Relaxed surfaces of Be2CuGaS4 (I-4)

Miller indices refer to the conventional cell with roughly a = 5.1 Å, c = 10.2 Å. A slab's termination, or an adsorbate's site, needn't be the most stable one. Unless it was free, the lattice is the bulk crystal's, which may come from another functional.

A (110) slab with H2O added as an adsorbate (Be12Cu6Ga6H2OS24), relaxed in r2SCAN with the first 36 atoms held:
51
Lattice="7.1935 0 0 0 10.1037 0 0 0 24.9303" pbc="T T F"
S 0.013 0.987 5.592
S 3.814 6.181 5.66
Be 4.513 7.666 6.536
Ga 0.208 2.711 6.785
Be 3.696 5.251 7.404
S 1.674 8.773 7.388
Be 0.081 10.06 7.378
S 5.284 3.741 7.523
S 1.989 3.813 7.709
S 5.517 8.86 7.706
Cu 3.528 9.813 7.932
Cu 7.191 4.813 8.001
S 0.108 1.304 9.216
S 3.694 6.332 9.282
Ga 1.811 7.67 9.318
Be 1.815 2.605 9.449
Be 5.369 7.63 9.413
S 3.487 1.301 9.506
Ga 5.385 2.566 9.466
S 7.093 6.391 9.551
S 5.293 8.913 11.09
Cu 0.008 0.051 11.214
Be 3.581 0.051 11.204
S 1.698 3.842 11.154
Be 0.016 5.103 11.226
Cu 3.589 5.103 11.216
S 5.497 3.861 11.34
S 1.899 8.894 11.277
S 3.697 1.339 12.879
S 0.11 6.353 12.924
Be 5.422 2.578 13.017
Ga 5.405 7.618 12.965
Be 1.782 7.657 12.981
S 7.096 1.28 13.148
Ga 1.786 2.619 13.112
S 3.489 6.356 13.215
Cu 3.59 9.85 14.409
Cu 0.061 4.792 14.503
S 5.312 3.762 14.743
S 1.601 8.862 14.739
S 5.497 8.785 14.907
Be 7.014 0.249 15.03
S 1.937 3.762 15.028
Be 3.611 4.968 14.996
Ga 3.364 7.696 15.589
Be 5.379 2.308 16.178
H 3.079 2.548 16.369
S 6.853 1.189 16.748
O 3.888 2.113 16.762
S 3.658 6.005 16.809
H 3.658 1.51 17.477

A (110) slab with H2O added as an adsorbate (Be12Cu6Ga6H2OS24), relaxed in r2SCAN with the first 36 atoms held:
51
Lattice="7.1935 0 0 0 10.1037 0 0 0 24.9303" pbc="T T F"
S 0.013 0.987 5.592
S 3.814 6.181 5.66
Be 4.513 7.666 6.536
Ga 0.208 2.711 6.785
Be 3.696 5.251 7.404
S 1.674 8.773 7.388
Be 0.081 10.06 7.378
S 5.284 3.741 7.523
S 1.989 3.813 7.709
S 5.517 8.86 7.706
Cu 3.528 9.813 7.932
Cu 7.191 4.813 8.001
S 0.108 1.304 9.216
S 3.694 6.332 9.282
Ga 1.811 7.67 9.318
Be 1.815 2.605 9.449
Be 5.369 7.63 9.413
S 3.487 1.301 9.506
Ga 5.385 2.566 9.466
S 7.093 6.391 9.551
S 5.293 8.913 11.09
Cu 0.008 0.051 11.214
Be 3.581 0.051 11.204
S 1.698 3.842 11.154
Be 0.016 5.103 11.226
Cu 3.589 5.103 11.216
S 5.497 3.861 11.34
S 1.899 8.894 11.277
S 3.697 1.339 12.879
S 0.11 6.353 12.924
Be 5.422 2.578 13.017
Ga 5.405 7.618 12.965
Be 1.782 7.657 12.981
S 7.096 1.28 13.148
Ga 1.786 2.619 13.112
S 3.489 6.356 13.215
Cu 3.606 9.82 14.324
Cu 0.036 4.727 14.506
S 5.227 3.82 14.724
S 1.64 8.867 14.791
S 5.538 8.808 14.875
Be 7.122 0.149 15.002
Be 3.474 5.157 15.02
S 1.917 3.74 15.052
Be 6.419 2.7 15.789
Ga 3.487 8.122 16.059
S 6.816 1.115 16.766
S 3.587 6.138 16.821
H 4.681 0.016 17.267
O 3.84 9.62 17.424
H 3.136 0.169 17.544
